Relaxed surfaces of OsNi13O14 (R-3)

Miller indices refer to the conventional cell with roughly a = 7.8 Å, c = 14.5 Å. A slab's termination, or an adsorbate's site, needn't be the most stable one. Unless it was free, the lattice is the bulk crystal's, which may come from another functional.

A (3-1-24) slab with CO added as an adsorbate (1 C, 52 Ni, 57 O and 4 Os atoms, net moment 6 μB), relaxed in r2SCAN+U with the first 28 atoms held:
114
Lattice="6.6412 0 0 -2.7216 18.6439 0 0 0 20.8057" pbc="T T F"
Os 1.191 17.259 5.673
O 4.61 0.561 6.008
Ni 2.61 1.284 6.027
O 0.623 1.942 6.018
Ni 5.257 2.613 6.002
O 3.265 3.264 6.027
Ni 1.284 3.946 6.023
O 5.905 4.635 5.961
Ni 3.879 5.297 6.023
O 1.894 5.969 6.037
Ni -0.095 6.645 6.022
O 4.539 7.31 6.036
Ni 2.55 7.959 6.048
O 0.551 8.641 6.02
O 3.197 9.961 6.028
Ni 1.197 10.623 6.007
O -0.807 11.289 6.027
O 1.838 12.621 6.013
Ni -0.155 13.264 6.038
O 4.493 13.937 6.021
Ni 2.502 14.605 6.016
O 0.496 15.292 6.006
Ni -1.493 15.908 6.022
O 3.173 16.647 5.959
O -0.781 17.882 6.012
Ni 3.892 18.628 6.018
Ni 5.192 9.293 6.051
Ni 3.84 11.953 6.053
O 1.2 10.633 8.037
Ni 4.565 0.552 8.095
O 2.595 1.26 8.089
Ni 0.603 1.914 8.083
O 5.241 2.565 8.061
Ni 3.253 3.249 8.078
O 1.266 3.923 8.078
Os 5.885 4.598 8.092
O 3.869 5.294 8.08
Ni 1.883 5.961 8.089
O -0.116 6.638 8.088
Ni 4.526 7.302 8.092
O 2.528 7.962 8.111
Ni 0.548 8.636 8.081
O 5.196 9.295 8.116
Ni 3.197 9.954 8.091
Ni -0.812 11.295 8.09
O 3.832 11.952 8.112
Ni 1.844 12.636 8.082
O -0.147 13.293 8.092
Ni 4.496 13.951 8.097
O 2.502 14.625 8.085
Ni 0.517 15.309 8.103
O -1.501 15.939 8.08
Ni 3.144 16.616 8.094
Ni -0.775 17.905 8.105
O 3.856 18.574 8.079
O 1.185 17.254 8.296
O 4.569 0.645 10.202
Ni 2.571 1.279 10.196
O 0.578 1.954 10.184
Ni 5.225 2.605 10.209
O 3.235 3.28 10.176
Ni 1.241 3.937 10.206
Ni 3.873 5.273 10.211
O 1.876 5.93 10.181
Ni -0.117 6.588 10.224
O 4.543 7.261 10.188
Ni 2.547 7.919 10.211
O 0.545 8.574 10.213
Ni 5.193 9.258 10.212
O 3.211 9.923 10.217
Os 1.191 10.609 10.203
O -0.828 11.289 10.207
Ni 3.831 11.962 10.215
O 1.845 12.637 10.211
Ni -0.156 13.298 10.208
O 4.492 13.945 10.184
Ni 2.511 14.641 10.199
O 0.506 15.259 10.212
Ni -1.481 15.946 10.201
O -0.83 17.946 10.213
Ni 3.83 18.593 10.198
O 5.872 4.611 10.256
O 3.187 16.603 10.28
Ni 1.18 17.269 10.264
Ni 3.217 3.281 12.247
Ni 4.504 13.911 12.247
O 2.506 14.597 12.24
O -1.459 15.923 12.239
O 3.825 18.634 12.244
Ni 4.541 0.646 12.257
O 2.553 1.299 12.266
Ni 0.57 1.974 12.255
O 5.215 2.624 12.278
O 1.228 3.944 12.271
Ni 5.866 4.607 12.295
O 3.867 5.269 12.273
Ni 1.876 5.935 12.254
O -0.121 6.583 12.284
Ni 4.524 7.264 12.257
O 2.537 7.913 12.266
Ni 0.533 8.574 12.285
O 5.188 9.25 12.264
Ni 3.207 9.919 12.281
O 1.187 10.581 12.337
Ni -0.829 11.265 12.274
O 3.832 11.938 12.265
Ni 1.842 12.595 12.287
O -0.153 13.265 12.27
Ni 0.511 15.242 12.27
O 1.149 17.283 12.286
Ni -0.832 17.953 12.266
Os 3.174 16.605 12.592
C 3.186 16.602 14.384
O 3.195 16.598 15.556

A (3-1-24) slab (52 Ni, 56 O and 4 Os atoms, net moment 4 μB), relaxed in r2SCAN+U with the first 28 atoms held:
112
Lattice="6.6412 0 0 -2.7216 18.6439 0 0 0 20.8057" pbc="T T F"
Os 1.191 17.259 5.673
O 4.61 0.561 6.008
Ni 2.61 1.284 6.027
O 0.623 1.942 6.018
Ni 5.257 2.613 6.002
O 3.265 3.264 6.027
Ni 1.284 3.946 6.023
O 5.905 4.635 5.961
Ni 3.879 5.297 6.023
O 1.894 5.969 6.037
Ni -0.095 6.645 6.022
O 4.539 7.31 6.036
Ni 2.55 7.959 6.048
O 0.551 8.641 6.02
O 3.197 9.961 6.028
Ni 1.197 10.623 6.007
O -0.807 11.289 6.027
O 1.838 12.621 6.013
Ni -0.155 13.264 6.038
O 4.493 13.937 6.021
Ni 2.502 14.605 6.016
O 0.496 15.292 6.006
Ni -1.493 15.908 6.022
O 3.173 16.647 5.959
O -0.781 17.882 6.012
Ni 3.892 18.628 6.018
Ni 5.192 9.293 6.051
Ni 3.84 11.953 6.053
O 1.195 10.625 8.044
Ni 3.139 16.616 8.038
Ni 4.569 0.546 8.099
O 2.6 1.263 8.097
Ni 0.606 1.911 8.087
O 5.243 2.565 8.068
Ni 3.257 3.244 8.081
O 1.27 3.924 8.085
Os 5.887 4.597 8.094
O 3.871 5.295 8.083
Ni 1.884 5.959 8.09
O -0.116 6.639 8.09
Ni 4.526 7.303 8.093
O 2.528 7.962 8.113
Ni 0.546 8.637 8.08
O 5.192 9.298 8.119
Ni 3.193 9.957 8.092
Ni -0.818 11.299 8.093
O 3.826 11.954 8.119
Ni 1.836 12.637 8.086
O -0.156 13.29 8.099
Ni 4.487 13.958 8.101
O 2.488 14.6 8.078
Ni 0.514 15.31 8.104
O -1.479 15.927 8.067
Ni -0.781 17.905 8.107
O 3.864 18.597 8.069
O 1.151 17.266 8.288
O 3.199 16.602 10.017
O 4.583 0.625 10.227
Ni 2.583 1.267 10.204
O 0.585 1.935 10.206
Ni 5.234 2.588 10.217
O 3.244 3.272 10.185
Ni 1.247 3.926 10.21
Ni 3.877 5.269 10.211
O 1.878 5.927 10.184
Ni -0.116 6.588 10.222
O 4.543 7.263 10.19
Ni 2.545 7.922 10.21
O 0.545 8.587 10.212
Ni 5.187 9.267 10.212
O 3.2 9.931 10.221
Os 1.183 10.629 10.21
O -0.84 11.302 10.219
Ni 3.814 11.981 10.223
O 1.828 12.661 10.237
Ni -0.176 13.314 10.218
O 4.471 13.962 10.207
Ni 2.503 14.679 10.206
O 0.486 15.272 10.237
Ni -1.51 15.964 10.198
O -0.812 17.942 10.239
Ni 3.836 18.558 10.202
O 5.876 4.601 10.26
Ni 1.212 17.253 10.267
Ni 4.566 0.622 12.289
O 2.575 1.289 12.284
Ni 0.582 1.963 12.266
O 5.231 2.607 12.292
Ni 3.23 3.274 12.251
O 1.235 3.937 12.276
Ni 5.873 4.602 12.295
O 3.873 5.265 12.275
Ni 1.878 5.933 12.252
O -0.121 6.586 12.282
Ni 4.521 7.267 12.254
O 2.531 7.917 12.266
Ni 0.525 8.581 12.28
O 5.177 9.258 12.266
Ni 3.193 9.929 12.28
O 1.168 10.592 12.342
Ni -0.853 11.28 12.281
O 3.807 11.962 12.277
Ni 1.815 12.614 12.303
O -0.192 13.285 12.288
Ni 4.463 13.94 12.277
O 2.462 14.666 12.297
Ni 0.458 15.243 12.289
O -1.511 15.987 12.292
O 1.176 17.225 12.349
Ni -0.802 17.962 12.284
O 3.85 18.578 12.3
Os 3.159 16.609 12.633

A (3-1-24) slab with H2O added as an adsorbate (2 H, 52 Ni, 57 O and 4 Os atoms, net moment 4 μB), relaxed in r2SCAN+U with the first 28 atoms held:
115
Lattice="6.6412 0 0 -2.7216 18.6439 0 0 0 20.8057" pbc="T T F"
Os 1.191 17.259 5.673
O 4.61 0.561 6.008
Ni 2.61 1.284 6.027
O 0.623 1.942 6.018
Ni 5.257 2.613 6.002
O 3.265 3.264 6.027
Ni 1.284 3.946 6.023
O 5.905 4.635 5.961
Ni 3.879 5.297 6.023
O 1.894 5.969 6.037
Ni -0.095 6.645 6.022
O 4.539 7.31 6.036
Ni 2.55 7.959 6.048
O 0.551 8.641 6.02
O 3.197 9.961 6.028
Ni 1.197 10.623 6.007
O -0.807 11.289 6.027
O 1.838 12.621 6.013
Ni -0.155 13.264 6.038
O 4.493 13.937 6.021
Ni 2.502 14.605 6.016
O 0.496 15.292 6.006
Ni -1.493 15.908 6.022
O 3.173 16.647 5.959
O -0.781 17.882 6.012
Ni 3.892 18.628 6.018
Ni 5.192 9.293 6.051
Ni 3.84 11.953 6.053
O 1.196 10.624 8.04
Ni 3.137 16.615 8.033
Ni 4.568 0.547 8.096
O 2.6 1.264 8.097
Ni 0.606 1.912 8.086
O 5.243 2.565 8.069
Ni 3.257 3.245 8.08
O 1.27 3.923 8.085
Os 5.888 4.597 8.093
O 3.871 5.293 8.082
Ni 1.884 5.959 8.09
O -0.115 6.638 8.089
Ni 4.527 7.303 8.092
O 2.528 7.96 8.111
Ni 0.547 8.638 8.08
O 5.194 9.297 8.118
Ni 3.194 9.956 8.091
Ni -0.817 11.299 8.094
O 3.827 11.956 8.12
Ni 1.835 12.637 8.088
O -0.158 13.29 8.102
Ni 4.487 13.957 8.11
O 2.488 14.599 8.081
Ni 0.512 15.308 8.105
O -1.48 15.926 8.071
Ni -0.785 17.904 8.107
O 3.863 18.6 8.068
O 1.147 17.268 8.28
O 3.194 16.608 10.004
O 4.582 0.626 10.227
Ni 2.583 1.269 10.201
O 0.585 1.934 10.207
Ni 5.234 2.59 10.215
O 3.244 3.271 10.185
Ni 1.247 3.927 10.209
Ni 3.878 5.269 10.21
O 1.878 5.925 10.183
Ni -0.115 6.588 10.221
O 4.545 7.26 10.188
Ni 2.547 7.919 10.208
O 0.549 8.585 10.211
Ni 5.188 9.266 10.211
O 3.199 9.917 10.213
Os 1.185 10.628 10.209
O -0.837 11.3 10.218
Ni 3.814 11.98 10.223
O 1.826 12.662 10.238
Ni -0.179 13.314 10.228
O 4.471 13.961 10.242
Ni 2.507 14.68 10.211
O 0.479 15.279 10.236
Ni -1.519 15.962 10.205
O -0.812 17.945 10.239
Ni 3.834 18.559 10.199
O 5.876 4.599 10.26
Ni 1.212 17.254 10.259
Ni 3.23 3.279 12.25
Ni 4.568 0.635 12.285
O 2.578 1.293 12.285
Ni 0.583 1.967 12.265
O 5.232 2.609 12.292
O 1.236 3.937 12.277
Ni 5.874 4.605 12.295
O 3.874 5.263 12.275
Ni 1.879 5.933 12.252
O -0.12 6.582 12.282
Ni 4.523 7.264 12.253
O 2.533 7.91 12.267
Ni 0.526 8.577 12.28
O 5.18 9.248 12.264
Ni 3.193 9.92 12.275
O 1.164 10.584 12.343
Ni -0.852 11.267 12.279
O 3.799 11.921 12.259
Ni 1.822 12.604 12.302
O -0.164 13.274 12.294
O 2.434 14.701 12.292
Ni 0.454 15.243 12.276
O -1.513 16.043 12.309
O 1.201 17.234 12.348
Ni -0.795 17.976 12.28
O 3.84 18.58 12.307
Ni 4.467 13.899 12.368
Os 3.162 16.613 12.636
H 3.853 15.095 14.305
O 4.259 14.179 14.417
H -1.536 14.323 14.856

A (3-1-24) slab with H2O added as an adsorbate (2 H, 52 Ni, 57 O and 4 Os atoms, net moment 4 μB), relaxed in r2SCAN+U with the first 28 atoms held:
115
Lattice="6.6412 0 0 -2.7216 18.6439 0 0 0 20.8057" pbc="T T F"
Os 1.191 17.259 5.673
O 4.61 0.561 6.008
Ni 2.61 1.284 6.027
O 0.623 1.942 6.018
Ni 5.257 2.613 6.002
O 3.265 3.264 6.027
Ni 1.284 3.946 6.023
O 5.905 4.635 5.961
Ni 3.879 5.297 6.023
O 1.894 5.969 6.037
Ni -0.095 6.645 6.022
O 4.539 7.31 6.036
Ni 2.55 7.959 6.048
O 0.551 8.641 6.02
O 3.197 9.961 6.028
Ni 1.197 10.623 6.007
O -0.807 11.289 6.027
O 1.838 12.621 6.013
Ni -0.155 13.264 6.038
O 4.493 13.937 6.021
Ni 2.502 14.605 6.016
O 0.496 15.292 6.006
Ni -1.493 15.908 6.022
O 3.173 16.647 5.959
O -0.781 17.882 6.012
Ni 3.892 18.628 6.018
Ni 5.192 9.293 6.051
Ni 3.84 11.953 6.053
O 1.196 10.624 8.044
Ni 3.138 16.618 8.043
Ni 4.561 0.547 8.1
O 2.591 1.261 8.099
Ni 0.599 1.912 8.086
O 5.236 2.567 8.065
Ni 3.25 3.243 8.08
O 1.265 3.926 8.082
Os 5.883 4.598 8.092
O 3.867 5.296 8.082
Ni 1.882 5.959 8.089
O -0.117 6.639 8.089
Ni 4.525 7.303 8.091
O 2.528 7.963 8.112
Ni 0.547 8.637 8.08
O 5.195 9.297 8.117
Ni 3.196 9.955 8.091
Ni -0.813 11.298 8.092
O 3.832 11.951 8.115
Ni 1.843 12.638 8.085
O -0.148 13.291 8.099
Ni 4.494 13.958 8.099
O 2.492 14.602 8.079
Ni 0.518 15.312 8.108
O -1.475 15.93 8.073
Ni -0.786 17.905 8.121
O 3.861 18.596 8.074
O 1.145 17.266 8.299
O 3.203 16.601 10.023
O 4.562 0.639 10.214
Ni 2.559 1.265 10.213
O 0.566 1.943 10.2
Ni 5.217 2.599 10.209
O 3.228 3.278 10.18
Ni 1.234 3.932 10.206
Ni 3.868 5.273 10.209
O 1.871 5.931 10.182
Ni -0.12 6.592 10.22
O 4.541 7.264 10.188
Ni 2.546 7.922 10.208
O 0.548 8.59 10.212
Ni 5.192 9.264 10.211
O 3.21 9.925 10.219
Os 1.196 10.627 10.209
O -0.827 11.295 10.214
Ni 3.83 11.97 10.215
O 1.85 12.657 10.229
Ni -0.153 13.311 10.215
O 4.49 13.948 10.194
Ni 2.523 14.675 10.209
Ni -1.501 15.959 10.21
Ni 3.822 18.56 10.211
O 5.865 4.611 10.256
O 0.509 15.27 10.254
Ni 1.206 17.261 10.278
O -0.826 17.938 10.29
Ni 3.205 3.29 12.245
Ni 4.513 0.663 12.266
O 2.536 1.321 12.288
Ni 0.551 1.971 12.25
O 5.207 2.633 12.287
O 1.216 3.946 12.274
Ni 5.859 4.611 12.292
O 3.861 5.274 12.275
Ni 1.87 5.937 12.25
O -0.125 6.589 12.283
Ni 4.519 7.266 12.254
O 2.533 7.915 12.267
Ni 0.53 8.575 12.282
O 5.186 9.251 12.267
Ni 3.205 9.918 12.28
O 1.181 10.573 12.344
Ni -0.827 11.262 12.277
O 3.83 11.935 12.271
Ni 1.842 12.599 12.295
O -0.143 13.267 12.284
Ni 4.507 13.889 12.258
O 2.529 14.646 12.309
Ni 0.499 15.244 12.301
O -1.527 15.875 12.291
O 1.225 17.261 12.344
O 3.734 18.609 12.291
Ni -0.822 17.948 12.386
Os 3.169 16.602 12.633
H -1.982 17.299 14.326
O -1.074 17.734 14.432
H -1.242 18.579 14.865

A (3-1-24) slab with H2O added as an adsorbate (2 H, 52 Ni, 57 O and 4 Os atoms, net moment 4 μB), relaxed in r2SCAN+U with the first 28 atoms held:
115
Lattice="6.6412 0 0 -2.7216 18.6439 0 0 0 20.8057" pbc="T T F"
Os 1.191 17.259 5.673
O 4.61 0.561 6.008
Ni 2.61 1.284 6.027
O 0.623 1.942 6.018
Ni 5.257 2.613 6.002
O 3.265 3.264 6.027
Ni 1.284 3.946 6.023
O 5.905 4.635 5.961
Ni 3.879 5.297 6.023
O 1.894 5.969 6.037
Ni -0.095 6.645 6.022
O 4.539 7.31 6.036
Ni 2.55 7.959 6.048
O 0.551 8.641 6.02
O 3.197 9.961 6.028
Ni 1.197 10.623 6.007
O -0.807 11.289 6.027
O 1.838 12.621 6.013
Ni -0.155 13.264 6.038
O 4.493 13.937 6.021
Ni 2.502 14.605 6.016
O 0.496 15.292 6.006
Ni -1.493 15.908 6.022
O 3.173 16.647 5.959
O -0.781 17.882 6.012
Ni 3.892 18.628 6.018
Ni 5.192 9.293 6.051
Ni 3.84 11.953 6.053
O 1.2 10.638 8.044
Ni 3.137 16.615 8.033
Ni 4.568 0.546 8.098
O 2.6 1.262 8.098
Ni 0.606 1.911 8.087
O 5.243 2.564 8.07
Ni 3.256 3.244 8.081
O 1.27 3.921 8.086
Os 5.887 4.596 8.093
O 3.871 5.292 8.082
Ni 1.884 5.958 8.09
O -0.116 6.637 8.087
Ni 4.526 7.302 8.092
O 2.528 7.962 8.112
Ni 0.546 8.637 8.083
O 5.193 9.296 8.119
Ni 3.192 9.959 8.092
Ni -0.816 11.299 8.095
O 3.829 11.952 8.123
Ni 1.837 12.636 8.091
O -0.157 13.291 8.099
Ni 4.487 13.955 8.1
O 2.487 14.6 8.076
Ni 0.513 15.309 8.101
O -1.478 15.927 8.067
Ni -0.783 17.905 8.106
O 3.863 18.598 8.071
O 1.148 17.268 8.285
O 3.197 16.598 10.004
O 4.583 0.621 10.23
Ni 2.582 1.266 10.204
O 0.584 1.929 10.209
Ni 5.234 2.585 10.218
O 3.243 3.267 10.186
Ni 1.246 3.923 10.21
Ni 3.876 5.265 10.211
O 1.878 5.921 10.183
Ni -0.118 6.581 10.222
O 4.542 7.258 10.189
Ni 2.544 7.916 10.209
O 0.543 8.568 10.206
Ni 5.186 9.261 10.211
O 3.196 9.932 10.223
Os 1.176 10.606 10.216
O -0.841 11.298 10.217
Ni 3.807 11.976 10.234
Ni -0.168 13.308 10.216
O 4.47 13.961 10.205
Ni 2.499 14.674 10.202
O 0.483 15.277 10.233
Ni -1.516 15.964 10.192
O -0.814 17.94 10.243
Ni 3.833 18.553 10.202
O 5.875 4.592 10.26
O 1.83 12.664 10.251
Ni 1.215 17.252 10.262
Ni 4.567 0.627 12.291
O 2.574 1.288 12.287
Ni 0.582 1.964 12.269
O 5.231 2.604 12.294
Ni 3.229 3.274 12.251
O 1.236 3.933 12.277
Ni 5.873 4.601 12.297
O 3.872 5.261 12.275
Ni 1.878 5.931 12.252
O -0.121 6.575 12.283
Ni 4.526 7.262 12.254
O 2.535 7.911 12.263
Ni 0.528 8.577 12.277
O 5.182 9.251 12.262
Ni 3.2 9.916 12.278
O 1.187 10.614 12.334
Ni -0.841 11.277 12.279
O 3.836 11.957 12.306
O -0.204 13.304 12.281
Ni 4.48 13.946 12.256
O 2.467 14.7 12.291
Ni 0.454 15.254 12.273
O -1.515 15.998 12.3
Ni -0.799 17.968 12.285
O 3.845 18.574 12.318
Ni 1.805 12.608 12.39
O 1.186 17.231 12.351
Os 3.16 16.611 12.656
H 2.972 12.384 14.503
O 2.103 12.81 14.471
H 2.291 13.758 14.548

A (3-1-24) slab with H2O added as an adsorbate (2 H, 52 Ni, 57 O and 4 Os atoms, net moment 4 μB), relaxed in r2SCAN+U with the first 28 atoms held:
115
Lattice="6.6412 0 0 -2.7216 18.6439 0 0 0 20.8057" pbc="T T F"
Os 1.191 17.259 5.673
O 4.61 0.561 6.008
Ni 2.61 1.284 6.027
O 0.623 1.942 6.018
Ni 5.257 2.613 6.002
O 3.265 3.264 6.027
Ni 1.284 3.946 6.023
O 5.905 4.635 5.961
Ni 3.879 5.297 6.023
O 1.894 5.969 6.037
Ni -0.095 6.645 6.022
O 4.539 7.31 6.036
Ni 2.55 7.959 6.048
O 0.551 8.641 6.02
O 3.197 9.961 6.028
Ni 1.197 10.623 6.007
O -0.807 11.289 6.027
O 1.838 12.621 6.013
Ni -0.155 13.264 6.038
O 4.493 13.937 6.021
Ni 2.502 14.605 6.016
O 0.496 15.292 6.006
Ni -1.493 15.908 6.022
O 3.173 16.647 5.959
O -0.781 17.882 6.012
Ni 3.892 18.628 6.018
Ni 5.192 9.293 6.051
Ni 3.84 11.953 6.053
Ni 3.137 16.614 8.032
Ni 4.567 0.54 8.097
O 2.599 1.261 8.096
Ni 0.606 1.908 8.085
O 5.243 2.567 8.066
Ni 3.257 3.237 8.079
O 1.27 3.924 8.084
Os 5.888 4.595 8.093
O 3.871 5.293 8.082
Ni 1.884 5.953 8.089
O -0.114 6.644 8.093
Ni 4.524 7.299 8.092
O 2.525 7.96 8.115
Ni 0.546 8.637 8.093
O 5.193 9.29 8.12
Ni 3.196 9.954 8.1
O 1.193 10.624 8.12
Ni -0.821 11.298 8.098
O 3.842 11.941 8.11
Ni 1.841 12.657 8.051
O -0.176 13.292 8.088
Ni 4.483 13.959 8.107
O 2.492 14.617 8.064
Ni 0.512 15.308 8.105
O -1.478 15.925 8.069
Ni -0.785 17.899 8.108
O 3.863 18.6 8.066
O 1.145 17.265 8.281
O 1.837 12.669 10.049
O 3.195 16.601 10
O 4.582 0.618 10.223
Ni 2.582 1.254 10.201
O 0.584 1.928 10.202
Ni 5.234 2.575 10.212
O 3.243 3.262 10.181
Ni 1.246 3.912 10.206
Ni 3.876 5.253 10.207
O 1.872 5.919 10.183
Ni -0.118 6.577 10.221
O 4.545 7.247 10.19
Ni 2.542 7.907 10.211
O 0.554 8.628 10.227
Ni 5.18 9.255 10.216
O 3.192 9.899 10.225
O -0.846 11.264 10.22
Ni 3.808 11.985 10.215
Ni -0.177 13.307 10.202
O 4.466 13.946 10.237
Ni 2.505 14.676 10.224
O 0.479 15.265 10.238
Ni -1.519 15.95 10.209
O -0.814 17.936 10.236
Ni 3.834 18.547 10.197
O 5.876 4.594 10.257
Os 1.199 10.665 10.287
Ni 1.21 17.24 10.262
Ni 3.229 3.248 12.247
Ni 1.738 12.394 12.242
O -0.185 13.212 12.243
Ni 4.567 0.607 12.287
O 2.577 1.276 12.282
Ni 0.584 1.938 12.263
O 5.231 2.589 12.288
O 1.233 3.915 12.274
Ni 5.87 4.568 12.292
O 3.871 5.234 12.272
Ni 1.877 5.891 12.25
O -0.128 6.548 12.282
Ni 4.508 7.221 12.253
O 2.527 7.865 12.274
Ni 0.499 8.502 12.309
O 5.153 9.209 12.278
Ni 3.186 9.86 12.289
Ni -0.891 11.233 12.281
O 3.777 11.872 12.262
O 2.445 14.732 12.297
Ni 0.456 15.189 12.287
O -1.509 16.012 12.298
O 1.191 17.228 12.34
Ni -0.79 17.945 12.282
O 3.849 18.572 12.303
O 1.118 10.416 12.387
Ni 4.452 13.878 12.359
Os 3.162 16.602 12.634
H 3.954 15.123 14.288
O 4.364 14.206 14.406
H 3.658 13.67 14.784

A (3-1-24) slab with H2O added as an adsorbate (2 H, 52 Ni, 57 O and 4 Os atoms, net moment 4 μB), relaxed in r2SCAN+U with the first 28 atoms held:
115
Lattice="6.6412 0 0 -2.7216 18.6439 0 0 0 20.8057" pbc="T T F"
Os 1.191 17.259 5.673
O 4.61 0.561 6.008
Ni 2.61 1.284 6.027
O 0.623 1.942 6.018
Ni 5.257 2.613 6.002
O 3.265 3.264 6.027
Ni 1.284 3.946 6.023
O 5.905 4.635 5.961
Ni 3.879 5.297 6.023
O 1.894 5.969 6.037
Ni -0.095 6.645 6.022
O 4.539 7.31 6.036
Ni 2.55 7.959 6.048
O 0.551 8.641 6.02
O 3.197 9.961 6.028
Ni 1.197 10.623 6.007
O -0.807 11.289 6.027
O 1.838 12.621 6.013
Ni -0.155 13.264 6.038
O 4.493 13.937 6.021
Ni 2.502 14.605 6.016
O 0.496 15.292 6.006
Ni -1.493 15.908 6.022
O 3.173 16.647 5.959
O -0.781 17.882 6.012
Ni 3.892 18.628 6.018
Ni 5.192 9.293 6.051
Ni 3.84 11.953 6.053
O 1.196 10.624 8.042
Ni 3.136 16.616 8.034
Ni 4.562 0.543 8.1
O 2.593 1.262 8.098
Ni 0.6 1.912 8.086
O 5.237 2.566 8.066
Ni 3.251 3.244 8.079
O 1.266 3.924 8.084
Os 5.884 4.598 8.092
O 3.867 5.293 8.082
Ni 1.882 5.96 8.089
O -0.116 6.638 8.089
Ni 4.525 7.303 8.091
O 2.528 7.962 8.112
Ni 0.547 8.639 8.079
O 5.194 9.296 8.116
Ni 3.195 9.956 8.091
Ni -0.814 11.299 8.092
O 3.831 11.953 8.116
Ni 1.843 12.639 8.087
O -0.148 13.293 8.1
Ni 4.493 13.959 8.102
O 2.489 14.6 8.08
Ni 0.518 15.311 8.118
O -1.472 15.927 8.071
Ni -0.786 17.902 8.114
O 3.862 18.6 8.07
O 1.141 17.265 8.306
O 3.205 16.605 9.999
O 4.569 0.638 10.22
Ni 2.563 1.268 10.203
O 0.567 1.936 10.207
Ni 5.221 2.598 10.208
O 3.229 3.274 10.183
Ni 1.235 3.93 10.207
Ni 3.869 5.272 10.208
O 1.872 5.929 10.182
Ni -0.119 6.592 10.22
O 4.542 7.261 10.188
Ni 2.546 7.923 10.208
O 0.548 8.589 10.211
Ni 5.191 9.265 10.209
O 3.208 9.925 10.221
Os 1.196 10.629 10.208
O -0.832 11.287 10.206
Ni 3.829 11.976 10.217
O 1.854 12.659 10.236
Ni -0.15 13.313 10.217
O 4.492 13.955 10.201
Ni 2.519 14.687 10.218
Ni -1.505 15.955 10.213
Ni 3.815 18.556 10.204
O 5.867 4.607 10.258
O 0.499 15.276 10.292
Ni 1.213 17.253 10.286
O -0.828 17.941 10.262
Ni 3.206 3.29 12.246
Ni 4.526 0.677 12.272
O 2.534 1.296 12.284
Ni 0.558 1.974 12.265
O 5.208 2.629 12.288
O 1.22 3.943 12.275
Ni 5.861 4.613 12.293
O 3.863 5.27 12.274
Ni 1.872 5.938 12.25
O -0.124 6.587 12.281
Ni 4.521 7.267 12.253
O 2.534 7.912 12.266
Ni 0.532 8.577 12.281
O 5.187 9.249 12.266
Ni 3.206 9.92 12.282
O 1.189 10.572 12.341
Ni -0.828 11.259 12.271
O 3.827 11.942 12.271
Ni 1.84 12.6 12.3
O -0.158 13.237 12.267
Ni 4.519 13.891 12.262
O 2.581 14.666 12.302
O -1.536 15.952 12.317
Ni -0.837 17.955 12.292
O 3.791 18.589 12.325
Ni 0.491 15.222 12.396
O 1.222 17.332 12.368
Os 3.163 16.616 12.65
H 1.683 15.791 14.334
O 0.806 15.31 14.443
H 0.211 15.942 14.861

A (3-1-24) slab (52 Ni, 56 O and 4 Os atoms, net moment 4 μB), relaxed in r2SCAN+U with the first 28 atoms held:
112
Lattice="6.6412 0 0 -2.7216 18.6439 0 0 0 20.8057" pbc="T T F"
Os 1.191 17.259 5.673
O 4.61 0.561 6.008
Ni 2.61 1.284 6.027
O 0.623 1.942 6.018
Ni 5.257 2.613 6.002
O 3.265 3.264 6.027
Ni 1.284 3.946 6.023
O 5.905 4.635 5.961
Ni 3.879 5.297 6.023
O 1.894 5.969 6.037
Ni -0.095 6.645 6.022
O 4.539 7.31 6.036
Ni 2.55 7.959 6.048
O 0.551 8.641 6.02
O 3.197 9.961 6.028
Ni 1.197 10.623 6.007
O -0.807 11.289 6.027
O 1.838 12.621 6.013
Ni -0.155 13.264 6.038
O 4.493 13.937 6.021
Ni 2.502 14.605 6.016
O 0.496 15.292 6.006
Ni -1.493 15.908 6.022
O 3.173 16.647 5.959
O -0.781 17.882 6.012
Ni 3.892 18.628 6.018
Ni 5.192 9.293 6.051
Ni 3.84 11.953 6.053
Ni 1.84 12.656 8.049
Ni 3.14 16.614 8.037
Ni 4.568 0.539 8.098
O 2.6 1.261 8.096
Ni 0.606 1.907 8.086
O 5.243 2.566 8.066
Ni 3.258 3.236 8.08
O 1.271 3.924 8.085
Os 5.888 4.595 8.094
O 3.871 5.295 8.083
Ni 1.884 5.953 8.09
O -0.115 6.645 8.094
Ni 4.524 7.299 8.093
O 2.524 7.962 8.116
Ni 0.545 8.638 8.095
O 5.192 9.292 8.122
Ni 3.194 9.954 8.1
O 1.192 10.624 8.124
Ni -0.821 11.298 8.098
O 3.841 11.939 8.108
O -0.176 13.292 8.087
Ni 4.483 13.96 8.098
O 2.492 14.619 8.061
Ni 0.513 15.308 8.103
O -1.477 15.926 8.066
Ni -0.783 17.899 8.108
O 3.864 18.597 8.067
O 1.15 17.263 8.287
O 1.834 12.671 10.043
O 3.201 16.595 10.013
O 4.583 0.615 10.222
Ni 2.584 1.252 10.204
O 0.586 1.928 10.202
Ni 5.234 2.573 10.215
O 3.244 3.262 10.182
Ni 1.247 3.912 10.208
Ni 3.876 5.253 10.208
O 1.872 5.922 10.184
Ni -0.119 6.577 10.223
O 4.544 7.251 10.192
Ni 2.541 7.91 10.213
O 0.553 8.633 10.23
Ni 5.179 9.258 10.218
O 3.191 9.907 10.23
O -0.849 11.271 10.223
Ni 3.803 11.985 10.209
Ni -0.175 13.306 10.202
O 4.468 13.947 10.206
Ni 2.5 14.671 10.216
O 0.484 15.257 10.237
Ni -1.51 15.95 10.204
O -0.813 17.931 10.237
Ni 3.836 18.546 10.2
O 5.877 4.596 10.258
Os 1.196 10.671 10.29
Ni 1.21 17.238 10.267
Ni 3.23 3.242 12.249
Ni 4.569 0.591 12.291
O 2.578 1.269 12.281
Ni 0.585 1.933 12.264
O 5.232 2.586 12.288
O 1.234 3.915 12.274
Ni 5.87 4.566 12.293
O 3.871 5.236 12.273
Ni 1.878 5.892 12.251
O -0.129 6.553 12.283
Ni 4.508 7.223 12.255
O 2.526 7.872 12.276
Ni 0.498 8.509 12.312
O 5.151 9.219 12.279
Ni 3.185 9.868 12.293
Ni -0.901 11.242 12.284
O 3.778 11.904 12.259
Ni 1.73 12.404 12.271
O -0.224 13.228 12.265
Ni 4.423 13.905 12.274
O 2.472 14.689 12.3
Ni 0.463 15.189 12.29
O -1.506 15.959 12.291
O 1.17 17.207 12.341
Ni -0.796 17.932 12.284
O 3.858 18.568 12.296
O 1.122 10.429 12.387
Os 3.161 16.594 12.628
